Relaxed surfaces of Y2Al2PtOs (Pmc21)

Miller indices refer to the conventional cell with roughly a = 4.2 Å, b = 7.9 Å, c = 6.9 Å. A slab's termination, or an adsorbate's site, needn't be the most stable one. Unless it was free, the lattice is the bulk crystal's, which may come from another functional.

A (011) slab (8 Al, 4 Os, 4 Pt and 8 Y atoms), relaxed in r2SCAN with the first 14 atoms held:
24
Lattice="4.2403 0 0 0 10.5276 0 0 0 24.1825" pbc="T T F"
Y 0 1.01 6.419
Os 2.12 9.362 6.628
Y 2.12 6.62 6.718
Al 0 4.116 7.246
Os 2.12 2.703 7.697
Al 0 8.729 7.738
Al 2.12 0.23 8.615
Pt 0 6.259 8.767
Al 2.12 4.742 9.271
Y 0 2.46 9.742
Pt 0 10.052 10.049
Y 2.12 7.963 10.068
Os 2.12 3.452 11.614
Y 0 5.554 11.634
Y 2.12 0.578 11.902
Al 0 8.733 12.436
Al 0 2.723 12.938
Os 2.12 7.264 13.007
Al 2.12 4.779 13.847
Pt 0 0.276 14.066
Al 2.12 9.363 14.396
Y 0 6.947 14.919
Pt 0 4.058 15.059
Y 2.12 1.992 15.174

A (011) slab (8 Al, 4 Os, 4 Pt and 8 Y atoms), relaxed in r2SCAN with the first 14 atoms held:
24
Lattice="4.2403 0 0 0 10.5276 0 0 0 24.1825" pbc="T T F"
Y 2.12 1.997 6.514
Pt 0 4.105 6.611
Y 0 6.972 6.824
Al 2.12 9.341 7.32
Pt 0 0.262 7.625
Al 2.12 4.793 7.846
Al 0 2.782 8.708
Os 2.12 7.273 8.811
Al 0 8.712 9.288
Y 2.12 0.58 9.767
Y 0 5.554 10.049
Os 2.12 3.452 10.068
Y 2.12 7.963 11.614
Pt 0 10.052 11.633
Y 0 2.505 11.945
Al 2.12 4.745 12.432
Al 2.12 0.307 13.048
Pt 0 6.23 13.034
Al 0 8.73 13.938
Os 2.12 2.713 14.019
Al 0 4.105 14.485
Y 2.12 6.658 15.014
Os 2.12 9.407 15.017
Y 0 1.007 15.277

A (011) slab with N added as an adsorbate (16 Al, 1 N, 8 Os, 8 Pt and 16 Y atoms), relaxed in r2SCAN with the first 28 atoms held:
49
Lattice="8.4805 0 0 0 10.5276 0 0 0 24.1825" pbc="T T F"
Y 2.12 1.997 6.514
Y 6.36 1.997 6.514
Pt 0 4.105 6.611
Pt 4.24 4.105 6.611
Y 0 6.972 6.824
Y 4.24 6.972 6.824
Al 2.12 9.341 7.32
Al 6.36 9.341 7.32
Pt 0 0.262 7.625
Pt 4.24 0.262 7.625
Al 2.12 4.793 7.846
Al 6.36 4.793 7.846
Al 0 2.782 8.708
Al 4.24 2.782 8.708
Os 2.12 7.273 8.811
Os 6.36 7.273 8.811
Al 0 8.712 9.288
Al 4.24 8.712 9.288
Y 2.12 0.58 9.767
Y 6.36 0.58 9.767
Y 0 5.554 10.049
Y 4.24 5.554 10.049
Os 2.12 3.452 10.068
Os 6.36 3.452 10.068
Y 2.12 7.963 11.614
Y 6.36 7.963 11.614
Pt 0 10.052 11.633
Pt 4.24 10.052 11.633
Y 4.24 2.493 11.931
Y 0 2.549 11.99
Al 2.141 4.727 12.444
Al 6.34 4.727 12.444
Pt 0 6.186 12.857
Al 2.116 0.307 13.022
Al 6.365 0.307 13.022
Pt 4.24 6.208 13.024
Al 0 8.695 13.863
Os 2.124 2.684 14.019
Os 6.356 2.684 14.019
Al 4.24 8.63 13.987
Al 4.24 4.067 14.469
Al 0 4.027 14.681
Os 2.094 9.391 14.954
Os 6.386 9.391 14.954
Y 1.947 6.497 15.16
Y 6.534 6.497 15.16
Y 0 0.895 15.296
Y 4.24 0.951 15.269
N 0 5.641 15.548

A (011) slab with N added as an adsorbate (16 Al, 1 N, 8 Os, 8 Pt and 16 Y atoms), relaxed in r2SCAN with the first 28 atoms held:
49
Lattice="8.4805 0 0 0 10.5276 0 0 0 24.1825" pbc="T T F"
Y 0 1.01 6.419
Y 4.24 1.01 6.419
Os 2.12 9.362 6.628
Os 6.36 9.362 6.628
Y 2.12 6.62 6.718
Y 6.36 6.62 6.718
Al 0 4.116 7.246
Al 4.24 4.116 7.246
Os 2.12 2.703 7.697
Os 6.36 2.703 7.697
Al 0 8.729 7.738
Al 4.24 8.729 7.738
Al 2.12 0.23 8.615
Al 6.36 0.23 8.615
Pt 0 6.259 8.767
Pt 4.24 6.259 8.767
Al 2.12 4.742 9.271
Al 6.36 4.742 9.271
Y 0 2.46 9.742
Y 4.24 2.46 9.742
Pt 0 10.052 10.049
Pt 4.24 10.052 10.049
Y 2.12 7.963 10.068
Y 6.36 7.963 10.068
Os 2.12 3.452 11.614
Os 6.36 3.452 11.614
Y 0 5.554 11.634
Y 4.24 5.554 11.634
Y 2.12 0.533 11.947
Y 6.36 0.572 11.883
Al 4.248 8.695 12.462
Al 8.472 8.695 12.462
Al 4.248 2.719 12.922
Al 8.473 2.72 12.922
Os 2.12 7.301 12.973
Os 6.36 7.263 12.97
Al 2.12 4.796 13.799
Al 6.36 4.818 13.864
Pt 4.247 0.288 14.062
Pt 8.475 0.288 14.062
Al 6.361 9.344 14.366
Al 2.121 9.436 14.552
Pt 0.003 4.073 15.033
Pt 4.238 4.073 15.033
Y 0.129 6.983 15.084
Y 4.112 6.983 15.083
Y 6.36 1.996 15.159
Y 2.12 2.071 15.171
N 2.121 7.806 15.374
